Relaxed point defects in Hf3BN2 (Immm)

Each is one defect in a periodic cell, named by the atoms that it adds and removes. Nearby atoms may have rearranged, and its site needn't be the most stable one. Unless it was free, the lattice is the bulk crystal's, which may come from another functional.

Ru in place of one Hf atom (B9Hf26N18Ru), relaxed in r2SCAN:
54
Lattice="4.911 6.9056 4.9116 -4.911 6.9056 4.9116 -4.911 -6.9056 4.9116" pbc="T T T"
Hf 0 0 0.047
Hf -1.632 -2.276 1.653
Hf -1.632 2.276 1.653
N -3.252 -2.293 3.281
N -3.252 2.293 3.281
N 0 2.298 3.333
Ru 0 0 3.544
B -4.911 -4.608 4.92
Hf -4.911 -2.307 4.913
B -1.606 0 4.904
Hf -4.911 2.307 4.913
Hf -1.614 2.308 4.891
Hf 1.614 2.308 4.891
B -4.911 4.608 4.92
B -1.639 4.603 4.908
B 1.639 4.603 4.908
N -3.281 -2.317 6.535
Hf -3.236 0 6.51
N -3.281 2.317 6.535
N 0 2.29 6.519
N -3.224 6.906 6.502
N 0 6.906 6.542
N 3.224 6.906 6.502
Hf 0 0 6.594
Hf -3.279 4.63 6.565
Hf 0 4.615 6.565
Hf -3.279 9.181 6.565
Hf 0 9.197 6.565
Hf -1.64 6.906 8.147
Hf 1.64 6.906 8.147
Hf -4.911 -2.259 8.156
Hf -1.645 -2.298 8.17
N -8.197 0 8.206
N -4.911 0 8.173
N -1.625 0 8.206
Hf -4.911 2.259 8.156
Hf -1.645 2.298 8.17
N -4.911 4.607 8.245
N -1.659 4.612 8.193
N -1.659 9.199 8.193
Hf -6.55 0 9.813
Hf -3.272 0 9.813
B -6.55 2.303 9.82
B -3.272 2.303 9.82
Hf -6.525 4.598 9.802
Hf -3.297 4.598 9.802
B -3.305 6.906 9.815
B 0 6.906 9.795
N -4.911 4.616 11.431
N -1.63 4.589 11.447
Hf -1.675 6.906 11.421
N -1.63 9.222 11.447
Hf -3.266 4.607 13.081
Hf -3.266 9.204 13.081
